Relaxed point defects in BaSrTiO4 (P4/nmm)

Each is one defect in a periodic cell, named by the atoms that it adds and removes. Nearby atoms may have rearranged, and its site needn't be the most stable one. Unless it was free, the lattice is the bulk crystal's, which may come from another functional.

One O vacancy (Ba16O63Sr16Ti16, charge +2), relaxed in r2SCAN:
111
Lattice="7.8994 7.8994 0 -7.8994 7.8994 0 0 0 12.9728" pbc="T T T"
O 0.988 0.987 1.364
Ba -1.023 3.001 1.385
Ba 3 3.002 1.385
O -2.962 4.936 1.371
O 0.989 4.866 1.424
Ba -4.893 6.876 1.384
Ba -0.982 6.92 1.385
Ba 2.959 6.921 1.385
Ba 6.87 6.876 1.384
O -3.024 8.889 1.419
O 0.989 8.884 1.373
O 5.003 8.889 1.418
Ba -0.976 10.857 1.386
Ba 2.952 10.856 1.386
O -2.96 12.836 1.371
O 0.989 12.91 1.424
Ti 0.988 0.99 3.175
O -2.96 2.966 3.382
O -4.933 4.94 3.384
Ti -2.961 4.938 3.352
O -0.988 4.934 3.384
O 2.967 4.935 3.384
Ti 4.937 4.939 3.352
Ti 0.988 4.96 3.411
O -2.958 6.909 3.382
O 0.989 6.901 3.369
O 4.937 6.909 3.382
Ti -2.947 8.888 3.409
O -0.991 8.887 3.372
Ti 0.985 8.894 3.371
O 2.971 8.888 3.372
Ti 4.919 8.888 3.409
O -2.961 10.865 3.383
O 0.989 10.868 3.369
O -0.988 12.84 3.384
Ti 0.988 12.827 3.412
O -0.913 0.985 3.553
O 0.991 2.88 3.578
O -6.909 6.987 3.576
O -5.004 8.884 3.552
Sr -1.101 3.077 5.16
Sr 3.078 3.079 5.161
Sr -4.816 6.799 5.162
Sr 6.794 6.801 5.161
Sr -0.973 6.927 5.17
Sr 2.949 6.927 5.17
Sr -0.974 10.853 5.17
Sr 2.95 10.853 5.17
O -2.961 4.938 5.339
O 4.939 4.938 5.339
O 0.99 4.974 5.345
O -2.928 8.885 5.343
O 0.991 8.883 5.314
O 4.908 8.886 5.342
O 0.989 12.792 5.345
O -0.926 2.902 7.601
O 2.903 2.901 7.601
O -0.992 6.907 7.616
O 2.969 6.907 7.616
O -4.998 6.973 7.602
O 6.974 6.973 7.602
O -0.993 10.867 7.616
O 2.97 10.867 7.616
Sr -2.961 4.938 7.82
Sr 0.988 4.916 7.809
Sr 4.938 4.938 7.82
Sr -2.982 8.887 7.809
Sr 0.988 8.888 7.795
Sr 4.958 8.887 7.809
Sr 0.988 12.857 7.809
Sr 0.988 0.988 7.949
O -0.978 0.987 9.606
O -2.951 2.963 9.558
Ti -0.991 2.967 9.597
O 0.988 2.955 9.605
Ti 2.967 2.967 9.596
O -4.936 4.947 9.557
O -0.987 4.927 9.557
O 2.963 4.927 9.557
O -6.911 6.92 9.606
Ti -4.932 6.908 9.597
O -2.972 6.912 9.557
Ti -0.982 6.918 9.561
O 0.988 6.912 9.565
Ti 2.958 6.918 9.561
O 4.948 6.912 9.557
Ti 6.908 6.908 9.597
O -4.945 8.887 9.606
O -0.988 8.887 9.566
O 2.963 8.887 9.566
O -2.972 10.862 9.557
Ti -0.981 10.857 9.561
O 0.988 10.863 9.564
Ti 2.957 10.857 9.562
O -0.987 12.847 9.557
Ba -2.962 4.94 11.544
Ba 4.938 4.94 11.544
Ba 0.988 8.89 11.547
Ba 0.988 0.991 11.56
O -0.994 2.968 11.597
Ba 0.988 4.943 11.558
O -4.933 6.906 11.597
O -0.989 6.907 11.576
O 2.965 6.907 11.576
Ba -2.953 8.884 11.558
Ba 4.929 8.884 11.558
O -4.929 10.867 11.597
O -0.993 10.867 11.577
O 2.969 10.867 11.577
Ba 0.988 12.825 11.558
O -0.991 14.806 11.597

One Ba vacancy (Ba15O64Sr16Ti16, charge -2), relaxed in r2SCAN:
111
Lattice="7.8994 7.8994 0 -7.8994 7.8994 0 0 0 12.9728" pbc="T T T"
Ba -0.942 2.916 1.349
Ba -4.983 6.952 1.346
Ba -4.978 10.817 1.348
Ba -0.938 14.854 1.348
O -2.959 4.937 1.369
O 0.988 4.921 1.368
O 4.938 4.938 1.369
Ba -0.986 6.908 1.386
Ba 2.964 6.907 1.386
O -2.973 8.884 1.368
O 0.989 8.888 1.361
O 4.95 8.884 1.367
Ba -0.992 10.865 1.388
Ba 2.969 10.866 1.387
O 0.988 12.844 1.367
O -6.91 8.885 1.513
Ti 0.989 0.99 3.421
O -2.958 2.96 3.376
O 0.989 2.971 3.428
O -4.936 4.939 3.377
Ti -2.961 4.937 3.363
O -0.985 4.934 3.376
Ti 0.989 4.932 3.387
O 2.962 4.934 3.376
O -2.963 6.912 3.376
O 0.989 6.911 3.369
O 4.941 6.912 3.376
O -4.924 8.885 3.427
Ti -2.968 8.887 3.388
O -0.984 8.885 3.371
Ti 0.988 8.888 3.369
O 2.963 8.886 3.371
Ti 4.945 8.887 3.388
O 6.903 8.886 3.427
O -2.963 10.859 3.376
O 0.989 10.857 3.37
Ti -2.961 12.836 3.363
O -0.985 12.838 3.377
Ti 0.989 12.845 3.387
O 0.989 14.797 3.426
Sr -0.992 2.968 5.183
Sr -4.931 6.907 5.185
Sr -0.981 6.915 5.159
Sr 2.96 6.915 5.16
Sr -4.929 10.867 5.185
Sr -0.984 10.859 5.16
Sr 2.961 10.86 5.159
Sr -0.989 14.806 5.184
O -2.959 4.935 5.332
O 0.99 4.97 5.339
O -2.925 8.885 5.339
O 0.989 8.884 5.326
O 4.905 8.886 5.339
O -2.961 12.835 5.331
O 0.989 12.798 5.339
O -6.909 8.881 5.395
O -0.99 2.972 7.622
O 2.975 2.973 7.624
O -4.92 6.9 7.624
O -0.962 6.929 7.607
O 2.952 6.93 7.608
O -0.965 10.842 7.608
O 2.946 10.84 7.608
O -0.989 14.798 7.622
Sr -2.962 4.935 7.828
Sr 0.989 4.924 7.822
Sr -2.97 8.885 7.822
Sr 0.988 8.884 7.817
Sr 4.946 8.884 7.823
Sr -2.962 12.833 7.828
Sr 0.986 12.844 7.822
Sr -6.913 8.884 7.875
Ti -0.945 2.918 9.649
O 0.991 2.998 9.564
O -0.982 4.949 9.569
O 2.965 4.95 9.569
O -2.941 6.912 9.569
Ti -0.999 6.9 9.58
O 0.995 6.91 9.585
Ti 2.969 6.899 9.582
O 4.93 6.912 9.57
Ti -4.983 6.95 9.649
Ti 6.949 6.951 9.65
O -4.891 8.885 9.558
O -0.983 8.885 9.587
O 2.967 8.886 9.587
O 6.872 8.885 9.557
Ti -4.979 10.816 9.649
O -2.945 10.858 9.57
Ti -0.996 10.868 9.582
O 0.991 10.861 9.587
Ti 2.972 10.869 9.581
O 4.927 10.859 9.569
O -0.983 12.822 9.57
O 2.964 12.822 9.568
O 0.993 14.771 9.562
Ba -2.963 4.936 11.542
Ba 4.937 4.936 11.543
Ba 0.988 8.882 11.544
O -1.054 3.03 11.567
Ba 0.991 4.893 11.558
O -4.865 6.844 11.568
O -0.981 6.91 11.611
O 2.965 6.913 11.612
Ba -3.003 8.883 11.557
Ba 4.983 8.884 11.557
O -4.866 10.926 11.568
O -0.982 10.86 11.611
O 2.963 10.858 11.612
Ba 0.991 12.88 11.559
O -1.051 14.742 11.568

One Sr vacancy (Ba16O64Sr15Ti16, charge -2), relaxed in r2SCAN:
111
Lattice="7.8994 7.8994 0 -7.8994 7.8994 0 0 0 12.9728" pbc="T T T"
O -6.91 8.887 1.305
Ba -0.982 2.957 1.374
Ba 2.959 2.959 1.375
O -2.961 4.938 1.382
O 4.938 4.938 1.382
O 0.988 4.954 1.381
Ba -4.941 6.917 1.374
Ba -0.987 6.913 1.4
Ba 2.964 6.911 1.4
Ba 6.918 6.919 1.374
O -2.946 8.887 1.382
O 0.989 8.887 1.403
O 4.921 8.887 1.382
Ba -0.988 10.863 1.4
Ba 2.965 10.865 1.401
O 0.988 12.819 1.381
O 0.988 2.97 3.349
O 0.988 14.802 3.348
Ti 0.988 0.99 3.374
O -2.96 2.961 3.398
O -4.939 4.94 3.398
Ti -2.961 4.939 3.408
O -0.984 4.936 3.398
Ti 0.988 4.93 3.384
O 2.96 4.936 3.398
Ti 4.938 4.938 3.409
O -2.963 6.915 3.397
O 0.988 6.91 3.412
O 4.939 6.915 3.397
O -4.927 8.887 3.351
Ti -2.972 8.888 3.384
O -0.987 8.888 3.413
Ti 0.988 8.89 3.409
O 2.964 8.888 3.412
Ti 4.947 8.888 3.385
O 6.904 8.888 3.351
O -2.963 10.86 3.397
O 0.988 10.863 3.412
O -0.985 12.839 3.398
Ti 0.988 12.849 3.384
Sr -0.943 2.921 5.206
Sr 2.92 2.921 5.206
Sr -0.993 6.907 5.173
Sr 2.971 6.907 5.172
Sr -4.98 6.958 5.205
Sr 6.957 6.958 5.205
O -6.91 8.884 5.23
Sr -0.994 10.871 5.172
Sr 2.97 10.871 5.172
O -2.962 4.938 5.342
O 4.936 4.938 5.341
O 0.989 4.9 5.351
O -2.996 8.888 5.352
O 0.988 8.887 5.362
O 4.973 8.888 5.352
O 0.988 12.872 5.351
O -1.134 3.117 7.631
O -4.779 6.767 7.629
O -0.964 6.928 7.622
O 2.954 6.929 7.621
O 2.951 10.848 7.621
O -0.967 10.852 7.621
O -4.784 11.013 7.631
O -1.132 14.659 7.63
Sr -2.963 4.937 7.825
Sr 4.938 4.938 7.824
Sr 0.987 4.956 7.817
Sr -2.944 8.886 7.818
Sr 0.987 8.886 7.839
Sr 4.915 8.886 7.818
Sr 0.984 12.816 7.816
Ti -0.95 2.922 9.497
Ti 2.924 2.923 9.498
O 0.99 3.018 9.547
Ti -4.981 6.949 9.495
Ti 6.943 6.946 9.499
O 6.856 8.888 9.549
O 0.992 14.758 9.544
O -0.98 4.958 9.605
O 2.964 4.958 9.604
O -2.936 6.917 9.602
Ti -1.003 6.899 9.604
O 0.995 6.917 9.595
Ti 2.969 6.9 9.603
O 4.925 6.917 9.602
O -4.875 8.888 9.553
O -0.979 8.89 9.594
O 2.963 8.889 9.595
O -2.939 10.859 9.602
Ti -0.999 10.871 9.603
O 0.992 10.86 9.595
Ti 2.973 10.873 9.601
O 4.921 10.859 9.601
O -0.98 12.82 9.606
O 2.963 12.82 9.602
Ba 0.985 0.986 11.469
Ba -2.963 4.937 11.54
Ba 4.937 4.937 11.541
O -0.977 2.956 11.594
Ba 0.989 4.915 11.55
O -4.943 6.92 11.593
O -0.975 6.922 11.628
O 2.958 6.923 11.627
Ba -2.983 8.886 11.551
Ba 0.987 8.887 11.566
Ba 4.962 8.888 11.55
O -4.943 10.854 11.593
O -0.976 10.855 11.627
O 2.956 10.854 11.627
Ba 0.99 12.86 11.55
O -0.976 14.819 11.594

One Ti vacancy (Ba16O64Sr16Ti15, charge -4), loosely relaxed in r2SCAN:
111
Lattice="7.8994 7.8994 0 -7.8994 7.8994 0 0 0 12.9728" pbc="T T T"
O -6.908 8.888 0.882
O 0.986 4.975 1.323
O -2.927 8.884 1.324
O 0.99 8.889 1.315
O 4.898 8.884 1.322
O 0.986 12.793 1.323
O -2.96 4.939 1.36
O 4.939 4.94 1.36
Ba -0.996 6.902 1.434
Ba 2.971 6.898 1.434
Ba -1.001 10.873 1.435
Ba 2.976 10.877 1.435
Ba -0.872 2.844 1.499
Ba 2.846 2.852 1.499
Ba -5.059 7.02 1.497
Ba -0.866 14.927 1.497
O 0.988 3.118 3.398
Ti -2.962 4.936 3.426
Ti 0.988 4.924 3.401
Ti 4.937 4.936 3.428
O -0.994 4.963 3.401
O 2.971 4.964 3.401
O -2.934 6.904 3.398
O 4.91 6.904 3.398
O 0.988 6.951 3.385
O -4.78 8.886 3.398
Ti -2.975 8.887 3.404
O -0.948 8.887 3.385
Ti 0.988 8.887 3.378
O 2.925 8.887 3.384
Ti 4.952 8.886 3.403
O 6.757 8.885 3.398
O 0.988 10.824 3.384
O -2.934 10.868 3.399
O 4.911 10.868 3.399
O -0.994 12.81 3.401
O 2.971 12.809 3.401
Ti 0.988 12.851 3.401
O 0.988 14.656 3.399
Sr -0.814 2.79 5.107
Sr 2.789 2.792 5.107
Sr -0.984 6.915 5.145
Sr 2.96 6.914 5.146
Sr -5.107 7.08 5.107
Sr 7.084 7.083 5.108
Sr -0.986 10.859 5.145
Sr 2.962 10.86 5.146
O -2.958 4.935 5.36
O 4.935 4.934 5.36
O 0.988 5.02 5.386
O -2.881 8.886 5.386
O 0.988 8.887 5.385
O 4.855 8.887 5.386
O 0.988 12.752 5.385
O -6.911 8.884 5.656
O -1.028 3.004 7.627
O -4.893 6.869 7.626
O -0.974 6.923 7.638
O 2.949 6.924 7.637
O -0.973 10.848 7.637
O 2.948 10.847 7.638
O -4.894 10.902 7.627
O -1.03 14.767 7.627
Sr -2.963 4.935 7.764
Sr 0.989 4.948 7.792
Sr 4.936 4.936 7.764
Sr -2.95 8.886 7.793
Sr 0.988 8.885 7.805
Sr 4.925 8.886 7.792
Sr 0.988 12.824 7.791
Sr 0.988 0.986 7.908
O 0.988 3.004 9.549
O -4.893 8.885 9.55
O 6.869 8.885 9.548
O 0.988 14.766 9.547
Ti -1.006 2.979 9.562
Ti 2.981 2.98 9.561
O -0.995 4.949 9.58
O 2.971 4.948 9.58
Ti -4.919 6.892 9.561
O -2.949 6.902 9.578
Ti -0.99 6.909 9.594
O 0.988 6.907 9.593
Ti 2.965 6.908 9.594
O 4.924 6.902 9.578
O -0.99 8.885 9.593
O 2.966 8.885 9.595
O -2.949 10.869 9.578
Ti -0.99 10.863 9.595
O 0.988 10.864 9.594
Ti 2.965 10.863 9.594
O 4.924 10.868 9.579
O -0.994 12.822 9.579
O 2.97 12.822 9.579
Ti -1.006 14.791 9.562
Ba 0.982 0.982 11.439
O -1.006 2.984 11.553
Ba -2.967 4.934 11.621
Ba 0.99 4.913 11.601
O -4.915 6.893 11.551
O -0.989 6.907 11.594
O 2.966 6.912 11.594
Ba -2.982 8.887 11.598
Ba 0.984 8.881 11.605
Ba 4.967 8.888 11.599
O -4.918 10.878 11.552
O -0.984 10.862 11.594
O 2.96 10.858 11.594
Ba -2.962 12.833 11.621
Ba 0.99 12.865 11.602
O -1.01 14.787 11.552

One interstitial O atom (Ba16O65Sr16Ti16, charge -2), relaxed in r2SCAN:
113
Lattice="7.8994 7.8994 0 -7.8994 7.8994 0 0 0 12.9728" pbc="T T T"
O 1.041 8.887 1.335
O 4.884 8.888 1.337
Ba -0.983 2.964 1.391
O -2.959 4.943 1.37
O 0.985 4.931 1.371
Ba -4.935 6.931 1.419
Ba -0.992 6.91 1.39
Ba 2.964 6.904 1.396
Ba 6.913 6.911 1.39
O -6.909 8.886 1.351
O -2.965 8.889 1.35
Ba -4.938 10.844 1.419
Ba -0.989 10.865 1.39
Ba 2.961 10.871 1.395
O -2.959 12.829 1.371
O 0.984 12.845 1.371
O -0.926 8.887 3.237
O 6.851 8.887 3.238
Ti 0.989 8.887 3.344
Ti 4.937 8.887 3.345
Ti 0.963 0.988 3.414
O 0.983 2.966 3.389
Ti -2.968 4.949 3.394
O -0.987 4.937 3.379
Ti 0.994 4.926 3.394
O 2.962 4.944 3.385
O -2.957 6.909 3.388
O 1 6.91 3.374
O 4.925 6.91 3.375
Ti -2.937 8.887 3.413
O 2.963 8.887 3.383
O -2.957 10.865 3.389
O 1 10.864 3.375
O 4.925 10.864 3.375
Ti -2.968 12.826 3.394
O -0.987 12.837 3.379
Ti 0.994 12.848 3.394
O 2.963 12.83 3.385
O 0.983 14.807 3.388
O -4.937 8.887 3.462
Sr -1.032 2.956 5.148
Sr -0.941 6.918 5.148
Sr 6.867 6.918 5.148
Sr -0.942 10.856 5.148
O 0.58 0.987 5.235
Sr 2.963 6.921 5.156
O -2.553 8.886 5.235
Sr 2.962 10.854 5.156
O -2.946 4.912 5.343
O 0.973 4.963 5.343
O 4.952 4.962 5.344
Sr -4.937 6.949 5.259
O 0.987 8.887 5.332
O 4.938 8.888 5.332
Sr -4.937 10.826 5.259
O 0.972 12.811 5.343
O -4.935 8.888 6.486
O -1.016 2.976 7.624
O -0.962 6.897 7.624
O 2.961 6.912 7.638
O 6.885 6.897 7.624
O -0.963 10.876 7.623
O 2.96 10.865 7.638
O 2.96 3.373 7.734
O -4.937 6.502 7.732
Sr -6.875 8.886 7.71
Sr -2.997 8.886 7.711
Sr -2.967 4.891 7.819
Sr 0.993 4.982 7.82
Sr 4.932 4.981 7.82
Sr 0.996 8.886 7.814
Sr 4.93 8.885 7.813
Sr 0.994 12.79 7.819
O -4.938 8.888 9.509
Ti -0.973 2.955 9.573
O 0.982 2.967 9.577
Ti 2.965 2.984 9.554
O -0.989 4.936 9.59
Ti -4.937 6.883 9.553
O -2.959 6.906 9.577
Ti -0.998 6.918 9.574
O 0.984 6.923 9.594
Ti 2.963 6.91 9.623
O 4.939 6.923 9.594
O -0.981 8.886 9.586
O 2.961 8.888 9.589
O 6.903 8.886 9.586
O -2.961 10.867 9.577
Ti -0.997 10.854 9.574
O 0.983 10.85 9.594
Ti 2.964 10.859 9.623
O 4.937 10.85 9.594
O -0.988 12.836 9.59
Ti -0.976 14.817 9.573
O 0.984 14.806 9.576
O 2.962 4.998 9.735
O 2.961 12.777 9.735
Ba -6.891 8.887 11.548
Ba -2.983 8.884 11.548
O -0.982 2.964 11.597
Ba -2.961 4.94 11.579
Ba 0.986 4.931 11.579
O -4.939 6.915 11.618
O -0.994 6.908 11.597
O 2.961 6.965 11.636
Ba 0.979 8.888 11.574
Ba 4.946 8.885 11.575
O 2.962 10.809 11.635
O -4.937 10.859 11.618
O -0.997 10.864 11.597
Ba -2.959 12.834 11.579
Ba 0.986 12.837 11.579
O -0.979 14.808 11.597

One interstitial O atom (Ba16O65Sr16Ti16, charge -1, atomic moments summing to 0.8 μB), loosely relaxed in r2SCAN:
113
Lattice="7.8994 7.8994 0 -7.8994 7.8994 0 0 0 12.9728" pbc="T T T"
O 1.03 8.884 1.34
O 4.896 8.883 1.34
Ba -0.979 2.962 1.391
O -2.955 4.95 1.357
O 0.993 4.929 1.376
O 4.932 4.931 1.376
Ba -4.937 6.938 1.42
Ba -0.981 6.906 1.392
Ba 2.963 6.893 1.4
Ba 6.906 6.905 1.392
O -6.9 8.888 1.364
O -2.974 8.886 1.364
Ba -4.934 10.843 1.422
Ba -1 10.86 1.39
Ba 2.965 10.863 1.388
O 0.981 12.848 1.357
O -0.94 8.877 3.266
Ti 0.989 8.88 3.349
Ti 4.936 8.88 3.348
O 6.865 8.877 3.266
O 2.962 12.82 3.345
Ti 0.964 0.981 3.419
O 0.994 2.964 3.387
Ti -2.957 4.931 3.364
O -0.989 4.932 3.379
Ti 0.996 4.92 3.402
O 2.962 4.923 3.415
O -2.956 6.909 3.395
O 1.002 6.907 3.38
O 4.923 6.907 3.38
Ti -2.937 8.88 3.418
O 2.963 8.886 3.377
O -2.968 10.863 3.388
O 0.993 10.861 3.359
O 4.932 10.861 3.36
Ti -2.971 12.819 3.401
O -0.985 12.831 3.379
Ti 0.982 12.83 3.364
O 0.982 14.808 3.395
O -4.937 8.874 3.499
Sr -0.953 6.921 5.149
Sr 6.879 6.921 5.149
Sr 2.963 10.849 5.143
Sr -1.033 2.962 5.151
Sr -4.937 6.8 5.168
Sr 2.962 6.92 5.156
Sr -4.937 10.782 5.243
Sr -0.941 10.861 5.152
O 0.641 1.04 5.27
O -2.979 4.912 5.326
O 0.966 4.951 5.348
O -2.615 8.939 5.269
O 0.986 8.891 5.329
O 4.939 8.89 5.329
O 1.004 12.811 5.326
O -2.941 12.851 5.348
O -4.936 8.647 6.618
O -1.016 2.975 7.63
O -0.979 6.922 7.631
O 2.962 6.927 7.637
O 6.903 6.922 7.631
O -0.961 10.875 7.63
O 2.961 10.866 7.631
O 2.962 3.28 7.68
O -4.938 6.629 7.665
Sr 0.913 0.983 7.767
Sr -2.97 4.929 7.811
Sr 0.995 4.969 7.815
Sr 4.931 4.969 7.814
Sr -2.886 8.882 7.767
Sr 1.004 8.893 7.811
Sr 4.921 8.894 7.811
Sr 0.996 12.829 7.811
Ti 2.964 2.972 9.55
O -4.937 8.895 9.525
O -2.966 2.973 9.59
Ti -0.988 2.968 9.579
O 0.98 2.967 9.57
O -0.988 4.946 9.588
O -6.916 6.929 9.588
Ti -4.936 6.917 9.605
O -2.96 6.928 9.588
Ti -0.985 6.918 9.593
O 0.986 6.924 9.592
Ti 2.963 6.91 9.614
O 4.936 6.924 9.592
Ti 6.911 6.918 9.593
O -0.969 8.895 9.595
O 2.961 8.902 9.593
O 6.892 8.895 9.595
O -2.958 10.866 9.571
Ti -0.985 10.868 9.579
O 0.988 10.872 9.59
Ti 2.963 10.866 9.603
O -0.988 12.845 9.589
O 2.962 4.985 9.682
O 2.962 12.825 9.656
Ba 0.993 1.006 11.558
O -0.983 2.972 11.598
O 2.961 2.964 11.597
Ba -2.954 4.936 11.575
Ba 0.992 4.935 11.578
Ba 4.932 4.934 11.579
O -4.937 6.924 11.587
O -0.991 6.916 11.599
O 6.914 6.916 11.599
O 2.962 6.955 11.621
Ba -2.967 8.907 11.561
Ba 0.984 8.894 11.571
Ba 4.94 8.895 11.572
O -0.991 10.873 11.598
O 2.961 10.852 11.614
Ba 0.98 12.837 11.573

One interstitial Ba atom (Ba17O64Sr16Ti16, charge +2), relaxed in r2SCAN:
113
Lattice="7.8994 7.8994 0 -7.8994 7.8994 0 0 0 12.9728" pbc="T T T"
Ba -0.956 2.934 1.384
Ba 2.96 2.961 1.421
O -2.937 4.939 1.359
O 0.964 4.935 1.36
Ba -4.933 6.914 1.421
Ba -1.016 6.939 1.385
Ba 2.964 6.945 1.369
Ba 6.937 6.94 1.385
O 0.977 8.886 1.35
O 4.948 8.889 1.351
Ba -1.011 10.835 1.384
Ba 2.959 10.829 1.37
O -2.937 12.832 1.359
O 0.963 12.843 1.36
O -6.827 8.885 1.454
O -3.046 8.889 1.454
O -0.978 0.987 3.34
O -2.923 2.947 3.334
Ti -2.925 4.881 3.31
Ti 0.951 4.993 3.31
Ti 4.974 4.993 3.311
O 2.963 5.056 3.282
O 0.949 6.927 3.335
O 4.976 6.928 3.335
O -0.996 8.887 3.34
Ti 0.971 8.887 3.348
O 2.963 8.887 3.345
Ti 4.954 8.887 3.348
O 0.949 10.846 3.335
O 2.963 12.718 3.283
Ti 0.951 12.781 3.31
O 1.028 2.983 3.42
O -0.987 4.937 3.358
O -6.872 6.891 3.419
O -3.001 6.892 3.42
Ti -6.907 8.887 3.441
Ti -2.967 8.886 3.442
O -3.001 10.882 3.419
O -0.987 12.837 3.358
O -4.937 8.887 3.71
Sr 2.962 3.521 5.051
Sr -4.936 6.356 5.052
Sr 2.963 7 5.146
Sr 2.962 10.774 5.146
Sr -1.022 2.967 5.161
Sr -0.952 6.905 5.162
Sr 6.878 6.906 5.162
Sr -0.951 10.868 5.161
O -2.977 4.847 5.312
O 1.002 5.028 5.313
O 4.922 5.027 5.313
O 1.016 8.886 5.315
O 4.908 8.887 5.316
O 1.003 12.747 5.312
O 0.701 0.987 5.417
O -2.674 8.887 5.416
Ba -4.935 8.884 6.485
O 2.96 3.251 7.55
O -4.937 6.625 7.55
O -1.079 2.945 7.656
O -0.897 6.929 7.656
O 2.961 6.946 7.655
O 6.822 6.928 7.657
O -0.901 10.845 7.657
O 2.961 10.834 7.653
Sr -2.956 4.903 7.808
Sr 0.981 4.971 7.808
Sr 4.944 4.971 7.808
Sr 1.077 8.885 7.822
Sr 4.851 8.885 7.822
Sr 0.984 12.8 7.807
Sr 0.431 0.986 7.917
Sr -2.407 8.885 7.916
O -4.942 8.888 9.251
O 0.962 2.925 9.549
Ti -4.936 6.912 9.528
O -2.946 10.823 9.549
Ti -4.932 10.851 9.526
O -2.98 3.001 9.634
O -4.938 4.949 9.628
O -0.99 4.937 9.609
O 2.961 4.93 9.627
O -6.934 6.949 9.551
O 1.002 6.873 9.635
Ti 2.963 6.889 9.622
O 4.921 6.873 9.635
O -2.943 6.951 9.55
O 2.961 8.889 9.627
O 1.002 10.901 9.634
Ti 2.967 10.873 9.62
O -0.989 12.836 9.609
Ti -1.039 2.998 9.658
Ti -0.931 6.875 9.659
Ti 6.857 6.875 9.659
O -0.87 8.887 9.685
O 6.792 8.886 9.685
Ti -0.926 10.897 9.658
Ba 0.987 0.99 11.547
O -4.94 7 11.513
Ba -2.962 8.883 11.548
O -4.937 10.775 11.511
O -0.988 2.987 11.61
Ba 1.015 4.907 11.584
Ba 4.911 4.912 11.584
Ba -2.99 4.967 11.584
O -0.989 6.888 11.609
O 2.961 6.902 11.62
Ba 1.021 8.889 11.601
Ba 4.905 8.884 11.6
O -0.994 10.885 11.609
O 2.963 10.874 11.619
Ba 1.015 12.86 11.584
O -0.983 14.786 11.61

One interstitial Sr atom (Ba16O64Sr17Ti16, charge +2), relaxed in r2SCAN:
113
Lattice="7.8994 7.8994 0 -7.8994 7.8994 0 0 0 12.9728" pbc="T T T"
Ba -0.958 2.939 1.393
Ba 2.963 2.967 1.417
O -2.943 4.939 1.361
O 0.969 4.935 1.361
Ba -4.937 6.908 1.416
Ba -1.015 6.935 1.392
Ba 2.963 6.942 1.374
O 0.965 8.887 1.36
O 4.961 8.887 1.36
Ba -1.015 10.839 1.393
Ba 2.963 10.832 1.373
O -2.943 12.835 1.361
O 0.968 12.839 1.361
Ba -0.959 14.834 1.392
O -6.816 8.887 1.469
O -3.058 8.887 1.468
O -2.924 2.948 3.345
Ti -2.929 4.884 3.321
Ti 0.955 4.99 3.32
O 2.963 5.042 3.298
Ti 4.97 4.99 3.321
O 0.95 6.927 3.345
O 4.975 6.927 3.345
O 2.963 8.887 3.35
O 0.95 10.847 3.345
O 2.963 12.733 3.298
Ti 0.955 12.784 3.321
O -0.965 0.988 3.383
O 1.023 2.979 3.419
O -0.987 4.937 3.365
O -6.877 6.896 3.418
O -2.996 6.897 3.419
O -1.01 8.887 3.383
Ti 0.974 8.887 3.361
Ti 4.951 8.887 3.361
O -2.997 10.878 3.418
O -0.987 12.836 3.365
Ti -6.898 8.887 3.453
Ti -2.975 8.887 3.454
O -4.937 8.888 3.742
Sr 2.963 3.435 5.041
Sr -4.936 6.44 5.041
Sr 2.962 6.982 5.149
Sr 2.962 10.791 5.15
Sr -1.005 2.966 5.169
Sr -0.968 6.907 5.168
Sr 6.894 6.907 5.168
Sr -0.969 10.866 5.169
O -2.981 4.864 5.314
O 1.007 5.01 5.314
O 4.918 5.011 5.314
O 1.015 8.886 5.321
O 4.909 8.887 5.32
O 1.007 12.764 5.314
O 0.803 0.987 5.456
O -2.777 8.887 5.456
Sr -4.937 8.888 6.484
O 2.959 3.149 7.511
O -4.937 6.729 7.51
O 2.962 6.945 7.648
O 2.96 10.835 7.647
O -1.063 2.942 7.655
O -0.916 6.931 7.656
O 6.839 6.931 7.656
O -0.917 10.842 7.656
Sr -2.958 4.919 7.8
Sr 0.983 4.953 7.801
Sr 4.943 4.953 7.8
Sr 1.059 8.884 7.819
Sr 4.868 8.885 7.819
Sr 0.985 12.818 7.801
Sr 0.515 0.987 7.929
Sr -2.49 8.885 7.928
O -4.94 8.888 9.218
Ti -4.936 6.922 9.517
Ti -4.932 10.842 9.514
O 0.966 2.929 9.552
O -2.979 3 9.623
Ti -1.036 2.994 9.649
O -0.99 4.937 9.604
O 2.961 4.917 9.583
O -4.938 4.962 9.583
O -6.929 6.945 9.552
O -2.947 6.946 9.552
Ti -0.934 6.879 9.649
O 1.002 6.874 9.624
Ti 2.963 6.893 9.607
O 4.922 6.874 9.623
Ti 6.86 6.879 9.649
O 2.961 8.889 9.62
O -2.951 10.827 9.55
Ti -0.93 10.893 9.648
O 1 10.9 9.624
Ti 2.966 10.87 9.607
O -0.989 12.836 9.604
O -0.884 8.887 9.671
O 6.807 8.886 9.671
O -4.938 7.011 11.499
O -4.939 10.764 11.497
Ba 0.982 0.986 11.553
O -0.987 2.981 11.608
Ba 1.011 4.908 11.576
Ba -2.986 4.964 11.576
O -0.989 6.892 11.608
O 2.962 6.889 11.608
Ba -2.956 8.885 11.554
Ba 1.018 8.885 11.595
Ba 4.907 8.885 11.595
O -0.991 10.88 11.608
O 2.961 10.886 11.608
Ba -2.985 12.808 11.576
Ba 1.011 12.864 11.576
O -0.986 14.791 11.609
